Relaxed structures: P21/m Ir4Si5(100) on P63/mmc Ru(0001)

2 cells of Ir4Si5(100) on 14 of Ru(0001), with [010] along [5-4-10]; the film is strained by +0.2% and −1.1% in the plane and +0.7% along its normal. The learned potential PET-MAD placed the film on the substrate, for up to three pairs of terminations. DFT then relaxed up to 6 Å on each side of the interface, with the rest of the substrate held and the rest of the film rigid, and the same atoms of each slab alone.

The interface (32 Ir, 84 Ru and 40 Si atoms), relaxed in r2SCAN+rVV10:
156
Lattice="-1.3496 7.0126 0 -12.1462 -2.3375 0 0 0 38.4" pbc="T T F"
Ru -12.145 -0.78 7.572
Ru -9.446 -0.78 7.572
Ru -6.747 -0.78 7.572
Ru -10.796 1.557 7.572
Ru -8.097 1.557 7.572
Ru -5.397 1.557 7.572
Ru -2.698 1.557 7.572
Ru -12.145 3.895 7.572
Ru -9.446 3.895 7.572
Ru -6.747 3.895 7.572
Ru -4.048 3.895 7.572
Ru -1.349 3.895 7.572
Ru -5.397 6.232 7.572
Ru -2.698 6.232 7.572
Ru -10.796 -1.558 9.624
Ru -8.097 -1.558 9.624
Ru -12.146 0.78 9.624
Ru -9.447 0.78 9.624
Ru -6.748 0.78 9.624
Ru -4.049 0.78 9.624
Ru -1.349 0.78 9.624
Ru -10.796 3.117 9.624
Ru -8.097 3.117 9.624
Ru -5.398 3.117 9.624
Ru -2.699 3.117 9.624
Ru -6.748 5.455 9.624
Ru -4.049 5.455 9.624
Ru -1.349 5.455 9.624
Ru -12.147 -0.78 11.775
Ru -9.448 -0.78 11.775
Ru -6.749 -0.78 11.775
Ru -10.797 1.557 11.775
Ru -8.098 1.557 11.775
Ru -5.399 1.557 11.775
Ru -2.7 1.557 11.775
Ru -12.147 3.895 11.775
Ru -9.448 3.895 11.775
Ru -6.749 3.895 11.775
Ru -4.049 3.895 11.775
Ru -1.35 3.895 11.775
Ru -5.399 6.232 11.775
Ru -2.7 6.232 11.775
Ru -10.816 -1.559 13.896
Ru -8.091 -1.558 13.875
Ru -12.183 0.766 13.906
Ru -9.438 0.778 13.895
Ru -6.718 0.784 13.895
Ru -4.044 0.785 13.946
Ru -1.37 0.766 13.937
Ru -10.815 3.118 13.898
Ru -8.077 3.12 13.88
Ru -5.38 3.108 13.933
Ru -2.705 3.115 13.945
Ru -6.733 5.459 13.91
Ru -1.365 5.451 13.917
Ru -4.042 5.451 13.96
Ru -9.434 -0.817 15.978
Ru -6.747 -0.772 15.969
Ru -10.824 1.489 15.962
Ru -8.055 1.576 15.974
Ru -12.196 3.9 16.029
Ru -9.423 3.865 15.954
Ru -6.713 3.888 16.009
Ru -12.184 -0.803 16.052
Ru -5.397 1.565 16.098
Ru -2.697 1.563 16.136
Ru -4.037 3.888 16.136
Ru -1.378 3.912 16.064
Ru -5.384 6.223 16.101
Ru -2.712 6.242 16.108
Ru -10.736 3.041 17.934
Ru -9.372 0.776 17.973
Ru -8.076 3.096 18.038
Ru -9.363 5.37 17.961
Ru -10.786 -1.493 18.12
Ru -12.271 0.721 18.118
Ru -6.789 0.701 18.117
Ru -6.833 5.426 18.071
Ru -4.011 0.751 18.179
Ru -1.391 0.766 18.204
Ru -2.681 3.119 18.219
Ru -1.368 5.416 18.186
Ru -5.426 3.151 18.289
Ru -4.032 5.452 18.262
Si -10.719 0.59 19.837
Si -11.891 3.929 19.813
Si -5.495 1.52 20.058
Si -5.663 5.135 20.06
Ir -8.957 -0.96 20.192
Ir -9.519 2.682 20.189
Ir -6.245 -0.589 20.839
Ir -11.783 -1.347 20.925
Ir -3.428 0.23 20.906
Ir -12.423 1.894 20.91
Ir -6.908 3.236 20.946
Ir -4.053 3.521 20.857
Si -8.264 1.001 21.364
Si -9.117 4.523 21.564
Si -10.518 2.373 22.241
Si -9.867 -1.092 22.294
Si -1.455 0.534 22.33
Si -2.12 3.973 22.319
Si -4.185 5.415 22.318
Si -3.54 1.93 22.479
Si -12.717 3.787 22.476
Si -12.018 0.294 22.662
Si -5.034 -0.193 22.961
Si -5.748 3.312 23.049
Ir -7.084 1.207 23.383
Ir -7.769 4.76 23.446
Ir -9.862 0.719 23.638
Ir -10.573 4.191 23.606
Ir -2.425 5.761 23.963
Ir -1.763 2.267 24.075
Ir -4.595 1.707 24.524
Ir -5.229 5.233 24.451
Si -7.86 -0.725 24.605
Si -8.52 2.769 24.587
Si -12.434 3.843 25.098
Si -11.729 0.346 25.161
Si -2.747 0.253 25.388
Si -3.422 3.759 25.388
Ir -9.909 -1.12 25.843
Si -6.62 1.323 25.843
Ir -10.583 2.386 25.843
Si -7.295 4.829 25.843
Ir -0.587 0.668 26.386
Ir -1.261 4.175 26.386
Ir -4.615 -0.11 26.886
Ir -5.29 3.397 26.886
Ir -7.373 -0.641 27.003
Ir -8.048 2.865 27.003
Si -9.409 0.788 27.346
Si -10.084 4.294 27.346
Si -10.938 -1.32 27.92
Si -2.427 0.312 27.943
Si -11.613 2.186 27.92
Si -3.102 3.819 27.943
Si -0.862 2.433 28.143
Si -1.537 5.939 28.143
Si -4.635 1.705 28.271
Si -5.31 5.211 28.271
Si -6.118 -0.396 29.055
Si -6.793 3.111 29.055
Ir -10.906 0.505 29.305
Ir -11.581 4.011 29.305
Ir -8.133 1.033 29.394
Ir -8.808 4.539 29.394
Ir -2.73 2.072 29.526
Ir -3.405 5.579 29.526
Si -9.013 -0.955 30.222
Si -9.688 2.552 30.222
Ir -5.519 1.538 30.367
Ir -6.193 5.044 30.367
Si -3.636 0.08 30.83
Si -4.311 3.586 30.83

The strained slab of P21/m Ir4Si5(100) alone (32 Ir and 40 Si atoms), relaxed in r2SCAN+rVV10:
72
Lattice="-1.3496 7.0126 0 -12.1462 -2.3375 0 0 0 25.6" pbc="T T F"
Si -10.541 0.517 7.286
Si -11.815 3.909 7.305
Ir -8.96 -1.226 7.642
Ir -9.722 2.724 7.64
Si -5.135 1.556 7.655
Si -6.212 4.985 7.893
Ir -11.747 -1.381 8.469
Ir -12.365 1.832 8.467
Ir -6.33 -0.247 8.565
Ir -6.914 2.788 8.564
Ir -3.504 -0.014 8.696
Ir -4.204 3.62 8.695
Si -8.551 4.535 8.668
Si -8.437 0.922 8.899
Si -9.799 -1.203 9.749
Si -10.49 2.393 9.748
Si -1.42 0.47 9.898
Si -2.089 3.945 9.895
Si -3.514 1.869 10.037
Si -12.704 3.737 10.021
Si -4.165 5.379 10.132
Si -12.006 0.236 10.184
Si -5.058 -0.231 10.654
Si -5.727 3.244 10.654
Ir -7.764 4.686 10.935
Ir -7.1 1.178 11.023
Ir -9.839 0.655 11.087
Ir -10.579 4.148 11.15
Ir -1.728 2.214 11.634
Ir -2.375 5.724 11.616
Si -7.838 -0.805 12.142
Ir -4.554 1.667 12.119
Si -8.521 2.745 12.142
Ir -5.252 5.169 12.143
Si -11.695 0.297 12.69
Si -12.373 3.802 12.663
Si -2.725 0.202 12.961
Si -3.4 3.708 12.961
Ir -9.886 -1.171 13.416
Si -6.598 1.272 13.416
Ir -10.561 2.335 13.416
Si -7.272 4.779 13.416
Ir -0.564 0.618 13.959
Ir -1.239 4.124 13.959
Ir -4.593 -0.16 14.459
Ir -5.268 3.346 14.459
Ir -7.351 -0.692 14.577
Ir -8.025 2.814 14.577
Si -9.386 0.738 14.919
Si -10.061 4.244 14.919
Si -10.915 -1.371 15.493
Si -2.404 0.262 15.516
Si -11.59 2.136 15.493
Si -3.079 3.768 15.516
Si -0.84 2.382 15.717
Si -1.514 5.889 15.717
Si -4.612 1.655 15.844
Si -5.287 5.161 15.844
Si -6.095 -0.446 16.629
Si -6.77 3.06 16.629
Ir -10.883 0.454 16.879
Ir -11.558 3.961 16.879
Ir -8.111 0.982 16.968
Ir -8.785 4.488 16.968
Ir -2.708 2.022 17.099
Ir -3.382 5.528 17.099
Si -8.991 -1.005 17.796
Si -9.665 2.501 17.796
Ir -5.496 1.487 17.941
Ir -6.171 4.994 17.941
Si -3.613 0.029 18.404
Si -4.288 3.536 18.404
